Relaxed surfaces of Ti4O (Pmmm)

Miller indices refer to the conventional cell with roughly a = 4.4 Å, b = 5.8 Å, c = 8.2 Å. A slab's termination, or an adsorbate's site, needn't be the most stable one. Unless it was free, the lattice is the bulk crystal's, which may come from another functional.

A (100) slab (6 O and 24 Ti atoms), relaxed in RPBE with the first 15 atoms held:
30
Lattice="5.8519 0 0 0 8.3231 0 0 0 21.4883" pbc="T T F"
Ti 0 0 9.613
Ti 2.926 0 9.613
Ti 1.477 2.722 9.613
Ti 4.375 2.722 9.613
O 0 4.162 9.613
Ti 1.477 5.601 9.613
Ti 4.375 5.601 9.613
O 0 0 11.876
O 2.926 0 11.876
Ti 1.468 1.454 11.876
Ti 4.384 1.454 11.876
Ti 0 4.162 11.876
Ti 2.926 4.162 11.876
Ti 1.468 6.869 11.876
Ti 4.384 6.869 11.876
O 0 0 7.091
O 2.926 0 7.104
Ti 1.462 1.413 7.369
Ti 4.39 1.413 7.369
Ti 1.462 6.91 7.369
Ti 4.39 6.91 7.369
Ti 0 4.162 7.51
Ti 2.926 4.162 7.512
Ti 0 0 14.01
Ti 2.926 0 14.021
Ti 1.484 2.733 14.115
Ti 4.367 2.733 14.115
Ti 1.484 5.59 14.115
Ti 4.367 5.59 14.115
O 0 4.162 14.366

A (100) slab (6 O and 24 Ti atoms), relaxed in RPBE with the first 15 atoms held:
30
Lattice="5.8519 0 0 0 8.3231 0 0 0 21.4883" pbc="T T F"
O 0 4.162 5.873
Ti 1.484 2.733 6.124
Ti 4.367 2.733 6.124
Ti 1.484 5.59 6.124
Ti 4.367 5.59 6.124
Ti 0 0 6.228
Ti 2.926 0 6.218
O 0 0 8.363
O 2.926 0 8.363
Ti 1.468 1.454 8.363
Ti 4.384 1.454 8.363
Ti 0 4.162 8.363
Ti 2.926 4.162 8.363
Ti 1.468 6.869 8.363
Ti 4.384 6.869 8.363
Ti 0 0 10.615
Ti 2.926 0 10.613
Ti 1.476 2.696 10.644
Ti 4.376 2.696 10.644
O 0 4.162 10.575
Ti 1.476 5.627 10.644
Ti 4.376 5.627 10.644
Ti 0 4.162 12.711
Ti 2.926 4.162 12.726
Ti 1.463 1.411 12.888
Ti 4.389 1.411 12.888
Ti 1.463 6.912 12.888
Ti 4.389 6.912 12.888
O 0 0 13.178
O 2.926 0 13.167

A (100) slab with N added as an adsorbate (1 N, 6 O and 24 Ti atoms), relaxed in RPBE with the first 15 atoms held:
31
Lattice="5.8519 0 0 0 8.3231 0 0 0 21.4883" pbc="T T F"
O 0 0 5.841
O 2.926 0 5.854
Ti 1.462 1.413 6.119
Ti 4.39 1.413 6.119
Ti 1.462 6.91 6.119
Ti 4.39 6.91 6.119
Ti 0 4.162 6.26
Ti 2.926 4.162 6.262
Ti 0 0 8.363
Ti 2.926 0 8.363
Ti 1.477 2.722 8.363
Ti 4.375 2.722 8.363
O 0 4.162 8.363
Ti 1.477 5.601 8.363
Ti 4.375 5.601 8.363
O -0.001 0.002 10.582
O 2.926 0.001 10.587
Ti 1.467 1.478 10.626
Ti 4.385 1.479 10.625
Ti 0 4.162 10.568
Ti 1.466 6.848 10.625
Ti 4.385 6.847 10.625
Ti 2.926 4.165 10.79
Ti 0 0.005 12.741
Ti 2.926 0.003 12.744
Ti 1.472 2.763 12.925
Ti 4.381 2.764 12.925
Ti 1.472 5.569 12.927
Ti 4.381 5.568 12.927
N 2.926 4.166 13.093
O 0 4.166 13.223

A (100) slab (6 O and 24 Ti atoms), relaxed in RPBE with the first 15 atoms held:
30
Lattice="5.8519 0 0 0 8.3231 0 0 0 21.4883" pbc="T T F"
O 0 0 5.841
O 2.926 0 5.854
Ti 1.462 1.413 6.119
Ti 4.39 1.413 6.119
Ti 1.462 6.91 6.119
Ti 4.39 6.91 6.119
Ti 0 4.162 6.26
Ti 2.926 4.162 6.262
Ti 0 0 8.363
Ti 2.926 0 8.363
Ti 1.477 2.722 8.363
Ti 4.375 2.722 8.363
O 0 4.162 8.363
Ti 1.477 5.601 8.363
Ti 4.375 5.601 8.363
O -0.001 0 10.573
O 2.926 0.001 10.582
Ti 1.467 1.485 10.622
Ti 4.384 1.485 10.621
Ti 0 4.162 10.626
Ti 1.467 6.839 10.622
Ti 4.384 6.839 10.622
Ti 2.926 4.162 10.793
Ti 0 0.002 12.728
Ti 2.926 0.001 12.743
Ti 1.471 2.719 12.9
Ti 4.382 2.719 12.899
Ti 1.471 5.605 12.9
Ti 4.382 5.605 12.9
O 0 4.162 13.182

A (100) slab with H added as an adsorbate (1 H, 6 O and 24 Ti atoms), relaxed in RPBE with the first 15 atoms held:
31
Lattice="5.8519 0 0 0 8.3231 0 0 0 21.4883" pbc="T T F"
O 0 0 5.841
O 2.926 0 5.854
Ti 1.462 1.413 6.119
Ti 4.39 1.413 6.119
Ti 1.462 6.91 6.119
Ti 4.39 6.91 6.119
Ti 0 4.162 6.26
Ti 2.926 4.162 6.262
Ti 0 0 8.363
Ti 2.926 0 8.363
Ti 1.477 2.722 8.363
Ti 4.375 2.722 8.363
O 0 4.162 8.363
Ti 1.477 5.601 8.363
Ti 4.375 5.601 8.363
O 2.926 0.002 10.583
Ti 1.464 1.488 10.624
Ti 4.387 1.488 10.624
Ti 0 4.154 10.62
Ti 1.471 6.833 10.618
Ti 4.381 6.833 10.618
O 0 8.32 10.566
Ti 2.926 4.156 10.789
Ti 2.926 0.047 12.737
Ti 0 8.274 12.705
Ti 1.484 2.711 12.922
Ti 4.368 2.711 12.922
Ti 1.469 5.603 12.89
Ti 4.383 5.603 12.89
O 0 4.134 13.131
H 2.926 1.721 13.838

A (100) slab with H added as an adsorbate (1 H, 6 O and 24 Ti atoms), relaxed in RPBE with the first 15 atoms held:
31
Lattice="5.8519 0 0 0 8.3231 0 0 0 21.4883" pbc="T T F"
O 0 4.162 5.873
Ti 1.484 2.733 6.124
Ti 4.367 2.733 6.124
Ti 1.484 5.59 6.124
Ti 4.367 5.59 6.124
Ti 0 0 6.228
Ti 2.926 0 6.218
O 0 0 8.363
O 2.926 0 8.363
Ti 1.468 1.454 8.363
Ti 4.384 1.454 8.363
Ti 0 4.162 8.363
Ti 2.926 4.162 8.363
Ti 1.468 6.869 8.363
Ti 4.384 6.869 8.363
Ti 2.926 0.008 10.621
O 0 4.161 10.575
Ti 1.471 5.636 10.638
Ti 4.381 5.636 10.638
Ti 0 8.315 10.608
Ti 1.473 2.685 10.65
Ti 4.378 2.685 10.65
Ti 0 4.106 12.704
Ti 2.926 4.198 12.681
Ti 1.439 1.425 12.945
Ti 4.413 1.425 12.945
Ti 1.467 6.91 12.89
Ti 4.385 6.91 12.89
O 2.926 0.032 13.115
O 0 8.288 13.221
H 0 2.49 13.791

A (100) slab with OH added as an adsorbate (1 H, 7 O and 24 Ti atoms), relaxed in RPBE with the first 15 atoms held:
32
Lattice="5.8519 0 0 0 8.3231 0 0 0 21.4883" pbc="T T F"
O 0 0 5.841
O 2.926 0 5.854
Ti 1.462 1.413 6.119
Ti 4.39 1.413 6.119
Ti 1.462 6.91 6.119
Ti 4.39 6.91 6.119
Ti 0 4.162 6.26
Ti 2.926 4.162 6.262
Ti 0 0 8.363
Ti 2.926 0 8.363
Ti 1.477 2.722 8.363
Ti 4.375 2.722 8.363
O 0 4.162 8.363
Ti 1.477 5.601 8.363
Ti 4.375 5.601 8.363
O 2.926 0.002 10.583
Ti 1.461 1.493 10.636
Ti 4.391 1.492 10.636
Ti 0 4.148 10.621
Ti 1.475 6.831 10.608
Ti 4.377 6.831 10.609
O 0 8.321 10.555
Ti 2.926 4.145 10.83
Ti 2.926 0.031 12.735
Ti 0 8.248 12.678
Ti 1.468 5.652 12.9
Ti 4.385 5.651 12.9
Ti 1.428 2.733 12.959
Ti 4.425 2.732 12.959
O 0.001 4.183 13.134
O 2.926 1.722 14.049
H 2.926 1.571 15.01

A (100) slab with OH added as an adsorbate (1 H, 7 O and 24 Ti atoms), relaxed in RPBE with the first 15 atoms held:
32
Lattice="5.8519 0 0 0 8.3231 0 0 0 21.4883" pbc="T T F"
O 0 4.162 5.873
Ti 1.484 2.733 6.124
Ti 4.367 2.733 6.124
Ti 1.484 5.59 6.124
Ti 4.367 5.59 6.124
Ti 0 0 6.228
Ti 2.926 0 6.218
O 0 0 8.363
O 2.926 0 8.363
Ti 1.468 1.454 8.363
Ti 4.384 1.454 8.363
Ti 0 4.162 8.363
Ti 2.926 4.162 8.363
Ti 1.468 6.869 8.363
Ti 4.384 6.869 8.363
Ti 0 0.007 10.638
O 0 4.158 10.565
Ti 1.478 5.636 10.625
Ti 4.373 5.635 10.625
Ti 2.926 8.316 10.624
Ti 1.472 2.682 10.665
Ti 4.38 2.682 10.665
Ti 5.851 4.218 12.668
Ti 2.926 4.146 12.759
Ti 1.466 6.873 12.88
Ti 4.386 6.874 12.88
Ti 1.449 1.417 12.966
Ti 4.403 1.417 12.968
O 0.001 8.322 13.079
O 2.926 8.249 13.182
O 2.924 2.535 14.08
H 2.922 2.685 15.039

A (100) slab with H added as an adsorbate (1 H, 6 O and 24 Ti atoms), relaxed in r2SCAN with the first 15 atoms held:
31
Lattice="5.7823 0 0 0 8.222 0 0 0 21.3799" pbc="T T F"
O 0 0 5.875
O 2.891 0 5.885
Ti 1.446 1.401 6.118
Ti 4.336 1.401 6.118
Ti 1.446 6.821 6.118
Ti 4.336 6.821 6.118
Ti 2.891 4.111 6.229
Ti 0 4.111 6.252
Ti 0 0 8.327
Ti 2.891 0 8.327
Ti 1.458 2.687 8.327
Ti 4.324 2.687 8.327
O 0 4.111 8.327
Ti 1.458 5.535 8.327
Ti 4.324 5.535 8.327
O 2.891 0.002 10.512
Ti 1.446 1.469 10.547
Ti 4.336 1.469 10.547
Ti 1.454 6.75 10.541
Ti 4.33 6.75 10.541
O 0 8.218 10.499
Ti 0 4.102 10.556
Ti 2.891 4.105 10.702
Ti 2.892 0.05 12.629
Ti 0 8.168 12.605
Ti 1.464 2.676 12.813
Ti 4.319 2.677 12.812
Ti 1.451 5.539 12.783
Ti 4.332 5.539 12.783
O 0 4.088 12.98
H 2.892 1.698 13.72

A (100) slab with H added as an adsorbate (1 H, 6 O and 24 Ti atoms), relaxed in r2SCAN with the first 15 atoms held:
31
Lattice="5.7823 0 0 0 8.222 0 0 0 21.3799" pbc="T T F"
O 0 4.111 5.911
Ti 1.469 2.699 6.121
Ti 4.314 2.699 6.121
Ti 1.469 5.523 6.121
Ti 4.314 5.523 6.121
Ti 0 0 6.221
Ti 2.891 0 6.217
O 0 0 8.327
O 2.891 0 8.327
Ti 1.45 1.439 8.327
Ti 4.332 1.439 8.327
Ti 0 4.111 8.327
Ti 2.891 4.111 8.327
Ti 1.45 6.783 8.327
Ti 4.332 6.783 8.327
O 0 4.109 10.504
Ti 0 8.214 10.544
Ti 2.891 0.01 10.551
Ti 1.455 2.654 10.569
Ti 4.327 2.654 10.569
Ti 1.452 5.566 10.561
Ti 4.33 5.566 10.561
Ti 0 4.052 12.601
Ti 2.891 4.147 12.603
Ti 1.427 1.412 12.831
Ti 4.355 1.412 12.831
Ti 1.453 6.816 12.781
Ti 4.33 6.816 12.781
O 2.891 0.028 12.968
O 0 8.188 13.06
H 0 2.455 13.677

A (100) slab with N added as an adsorbate (1 N, 6 O and 24 Ti atoms), relaxed in r2SCAN with the first 15 atoms held:
31
Lattice="5.7823 0 0 0 8.222 0 0 0 21.3799" pbc="T T F"
O 0 0 5.875
O 2.891 0 5.885
Ti 1.446 1.401 6.118
Ti 4.336 1.401 6.118
Ti 1.446 6.821 6.118
Ti 4.336 6.821 6.118
Ti 2.891 4.111 6.229
Ti 0 4.111 6.252
Ti 0 0 8.327
Ti 2.891 0 8.327
Ti 1.458 2.687 8.327
Ti 4.324 2.687 8.327
O 0 4.111 8.327
Ti 1.458 5.535 8.327
Ti 4.324 5.535 8.327
O 0.001 0 10.514
O 2.892 0 10.52
Ti 1.45 1.458 10.55
Ti 0 4.11 10.514
Ti 4.334 1.458 10.55
Ti 1.45 6.763 10.55
Ti 4.335 6.763 10.551
Ti 2.892 4.112 10.703
Ti 0.001 0.001 12.642
Ti 2.891 0.001 12.642
Ti 1.453 2.719 12.816
Ti 4.329 2.719 12.816
Ti 1.454 5.505 12.817
Ti 4.329 5.504 12.818
N 2.891 4.112 12.984
O 0 4.112 13.065

A (100) slab (6 O and 24 Ti atoms), relaxed in r2SCAN with the first 15 atoms held:
30
Lattice="5.7823 0 0 0 8.222 0 0 0 21.3799" pbc="T T F"
O 0 0 5.875
O 2.891 0 5.885
Ti 1.446 1.401 6.118
Ti 4.336 1.401 6.118
Ti 1.446 6.821 6.118
Ti 4.336 6.821 6.118
Ti 2.891 4.111 6.229
Ti 0 4.111 6.252
Ti 0 0 8.327
Ti 2.891 0 8.327
Ti 1.458 2.687 8.327
Ti 4.324 2.687 8.327
O 0 4.111 8.327
Ti 1.458 5.535 8.327
Ti 4.324 5.535 8.327
O 0.001 0 10.504
O 2.892 0 10.51
Ti 1.451 1.468 10.544
Ti 4.334 1.468 10.545
Ti 1.451 6.755 10.544
Ti 4.334 6.755 10.545
Ti 0 4.112 10.557
Ti 2.892 4.111 10.703
Ti 0.001 0 12.625
Ti 2.891 0 12.632
Ti 1.455 2.685 12.787
Ti 4.327 2.684 12.788
Ti 1.456 5.538 12.787
Ti 4.327 5.538 12.788
O 0 4.111 13.019

A (100) slab with H added as an adsorbate (1 H, 12 O and 48 Ti atoms), relaxed in RPBE with the first 30 atoms held:
61
Lattice="5.8519 8.3231 0 -5.8519 8.3231 0 0 0 21.4883" pbc="T T F"
O 0 0 5.841
O 0 8.323 5.841
O -2.926 8.323 5.854
O 2.926 8.323 5.854
Ti -4.39 6.91 6.119
Ti -1.462 6.91 6.119
Ti 1.462 6.91 6.119
Ti 4.39 6.91 6.119
Ti -4.39 9.736 6.119
Ti -1.462 9.736 6.119
Ti 1.462 9.736 6.119
Ti 4.39 9.736 6.119
Ti -2.926 4.162 6.262
Ti 0 4.162 6.26
Ti 2.926 4.162 6.262
Ti 0 12.485 6.26
Ti 0 0 8.363
Ti -1.477 2.722 8.363
Ti 1.477 2.722 8.363
O 0 4.162 8.363
Ti -1.477 5.601 8.363
Ti 1.477 5.601 8.363
Ti -2.926 8.323 8.363
Ti 0 8.323 8.363
Ti 2.926 8.323 8.363
Ti -1.477 11.045 8.363
Ti 1.477 11.045 8.363
O 0 12.485 8.363
Ti -1.477 13.924 8.363
Ti 1.477 13.924 8.363
O -0.001 0.002 10.568
Ti 0.002 4.166 10.619
Ti -4.387 6.832 10.63
Ti -1.464 6.832 10.63
Ti 1.467 6.843 10.616
Ti 4.384 6.843 10.616
O -2.926 8.315 10.589
O 0.001 8.325 10.568
O 2.926 8.329 10.574
Ti -4.382 9.804 10.624
Ti -1.47 9.804 10.624
Ti 1.469 9.816 10.615
Ti 4.383 9.816 10.615
Ti -0.002 12.489 10.619
Ti -2.926 4.165 10.788
Ti 2.926 4.164 10.793
Ti -0.02 0.027 12.714
Ti -2.926 8.277 12.744
Ti 2.926 8.323 12.731
Ti 0.02 8.35 12.714
Ti -1.471 2.73 12.892
Ti 1.47 2.714 12.896
Ti -1.492 5.597 12.928
Ti 1.466 5.613 12.891
Ti -1.47 11.037 12.896
Ti 1.471 11.053 12.892
Ti -1.466 13.936 12.891
Ti 1.492 13.921 12.928
O -0.002 4.176 13.153
O 0.002 12.499 13.153
H -2.926 6.599 13.845

A (100) slab with H added as an adsorbate (1 H, 12 O and 48 Ti atoms), relaxed in RPBE with the first 30 atoms held:
61
Lattice="5.8519 8.3231 0 -5.8519 8.3231 0 0 0 21.4883" pbc="T T F"
O 0 4.162 5.873
O 0 12.485 5.873
Ti -1.484 2.733 6.124
Ti 1.484 2.733 6.124
Ti -1.484 5.59 6.124
Ti 1.484 5.59 6.124
Ti -1.484 11.056 6.124
Ti 1.484 11.056 6.124
Ti -1.484 13.914 6.124
Ti 1.484 13.914 6.124
Ti 0 0 6.228
Ti -2.926 8.323 6.218
Ti 0 8.323 6.228
Ti 2.926 8.323 6.218
O 0 0 8.363
Ti -2.926 4.162 8.363
Ti 0 4.162 8.363
Ti 2.926 4.162 8.363
Ti -4.384 6.869 8.363
Ti -1.468 6.869 8.363
Ti 1.468 6.869 8.363
Ti 4.384 6.869 8.363
O -2.926 8.323 8.363
O 0 8.323 8.363
O 2.926 8.323 8.363
Ti -4.384 9.778 8.363
Ti -1.468 9.778 8.363
Ti 1.468 9.778 8.363
Ti 4.384 9.778 8.363
Ti 0 12.485 8.363
O 0 4.151 10.587
Ti -1.478 5.618 10.647
Ti 1.478 5.618 10.647
Ti -2.93 8.329 10.618
Ti 0 8.318 10.625
Ti 2.93 8.329 10.618
Ti -1.473 11.027 10.629
Ti 1.473 11.027 10.629
O 0 12.494 10.565
Ti -1.468 13.965 10.636
Ti 1.468 13.965 10.636
Ti 0 16.643 10.595
Ti -1.476 2.677 10.664
Ti 1.476 2.677 10.664
Ti 0 4.098 12.717
Ti -2.899 12.502 12.698
Ti 0 12.484 12.699
Ti 2.899 12.502 12.698
Ti -4.384 6.912 12.888
Ti -1.463 6.91 12.886
Ti 1.463 6.91 12.886
Ti 4.384 6.912 12.888
Ti -1.467 9.743 12.875
Ti 1.467 9.743 12.875
Ti -4.421 9.734 12.969
Ti 4.421 9.734 12.969
O -2.93 8.338 13.14
O 0 8.331 13.15
O 2.93 8.338 13.14
O 0 16.597 13.249
H 0 2.492 13.823

A (100) slab with N added as an adsorbate (1 N, 12 O and 48 Ti atoms), relaxed in RPBE with the first 30 atoms held:
61
Lattice="5.8519 8.3231 0 -5.8519 8.3231 0 0 0 21.4883" pbc="T T F"
O 0 0 5.841
O 0 8.323 5.841
O -2.926 8.323 5.854
O 2.926 8.323 5.854
Ti -4.39 6.91 6.119
Ti -1.462 6.91 6.119
Ti 1.462 6.91 6.119
Ti 4.39 6.91 6.119
Ti -4.39 9.736 6.119
Ti -1.462 9.736 6.119
Ti 1.462 9.736 6.119
Ti 4.39 9.736 6.119
Ti -2.926 4.162 6.262
Ti 0 4.162 6.26
Ti 2.926 4.162 6.262
Ti 0 12.485 6.26
Ti 0 0 8.363
Ti -1.477 2.722 8.363
Ti 1.477 2.722 8.363
O 0 4.162 8.363
Ti -1.477 5.601 8.363
Ti 1.477 5.601 8.363
Ti -2.926 8.323 8.363
Ti 0 8.323 8.363
Ti 2.926 8.323 8.363
Ti -1.477 11.045 8.363
Ti 1.477 11.045 8.363
O 0 12.485 8.363
Ti -1.477 13.924 8.363
Ti 1.477 13.924 8.363
O 0 -0.001 10.575
Ti -0.01 4.161 10.592
Ti -4.387 6.843 10.619
Ti -1.464 6.842 10.62
Ti 1.469 6.84 10.624
Ti 4.382 6.84 10.625
O -2.925 8.322 10.586
O 0 8.323 10.575
O 2.926 8.322 10.587
Ti -4.381 9.804 10.624
Ti -1.469 9.804 10.623
Ti 1.464 9.803 10.62
Ti 4.388 9.802 10.62
Ti 0.009 12.485 10.592
Ti -2.926 4.16 10.79
Ti 2.926 4.162 10.801
Ti -5.85 8.323 12.734
Ti -2.926 8.275 12.74
Ti -0.001 8.323 12.733
Ti 2.926 8.368 12.741
Ti -1.484 2.71 12.901
Ti 1.458 2.766 12.923
Ti -1.484 5.611 12.901
Ti 1.459 5.557 12.928
Ti 1.483 11.031 12.903
Ti -1.46 11.086 12.923
Ti -1.458 13.878 12.928
Ti 1.484 13.933 12.899
N 2.926 4.161 13.098
O -0.035 4.162 13.211
O 0.035 12.482 13.211

A (100) slab (12 O and 48 Ti atoms), relaxed in RPBE with the first 30 atoms held:
60
Lattice="5.8519 8.3231 0 -5.8519 8.3231 0 0 0 21.4883" pbc="T T F"
O 0 0 5.841
O 0 8.323 5.841
O -2.926 8.323 5.854
O 2.926 8.323 5.854
Ti -4.39 6.91 6.119
Ti -1.462 6.91 6.119
Ti 1.462 6.91 6.119
Ti 4.39 6.91 6.119
Ti -4.39 9.736 6.119
Ti -1.462 9.736 6.119
Ti 1.462 9.736 6.119
Ti 4.39 9.736 6.119
Ti -2.926 4.162 6.262
Ti 0 4.162 6.26
Ti 2.926 4.162 6.262
Ti 0 12.485 6.26
Ti 0 0 8.363
Ti -1.477 2.722 8.363
Ti 1.477 2.722 8.363
O 0 4.162 8.363
Ti -1.477 5.601 8.363
Ti 1.477 5.601 8.363
Ti -2.926 8.323 8.363
Ti 0 8.323 8.363
Ti 2.926 8.323 8.363
Ti -1.477 11.045 8.363
Ti 1.477 11.045 8.363
O 0 12.485 8.363
Ti -1.477 13.924 8.363
Ti 1.477 13.924 8.363
O 0 0 10.573
Ti 0 4.161 10.621
Ti -4.384 6.84 10.621
Ti -1.468 6.839 10.622
Ti 1.467 6.838 10.621
Ti 4.385 6.838 10.622
O -2.925 8.324 10.582
O 0 8.323 10.572
O 2.926 8.322 10.582
Ti -4.384 9.807 10.622
Ti -1.466 9.807 10.622
Ti 1.468 9.807 10.621
Ti 4.384 9.806 10.621
Ti -0.001 12.485 10.621
Ti -2.926 4.161 10.793
Ti 2.926 4.161 10.794
Ti 0 0 12.728
Ti -2.926 8.322 12.741
Ti 0 8.324 12.727
Ti 2.926 8.324 12.741
Ti -1.472 2.721 12.899
Ti 1.469 2.721 12.9
Ti -1.471 5.603 12.901
Ti 1.471 5.604 12.9
Ti -1.471 11.041 12.9
Ti 1.471 11.042 12.901
Ti -1.469 13.925 12.9
Ti 1.472 13.926 12.899
O 0 4.163 13.179
O 0 12.483 13.18
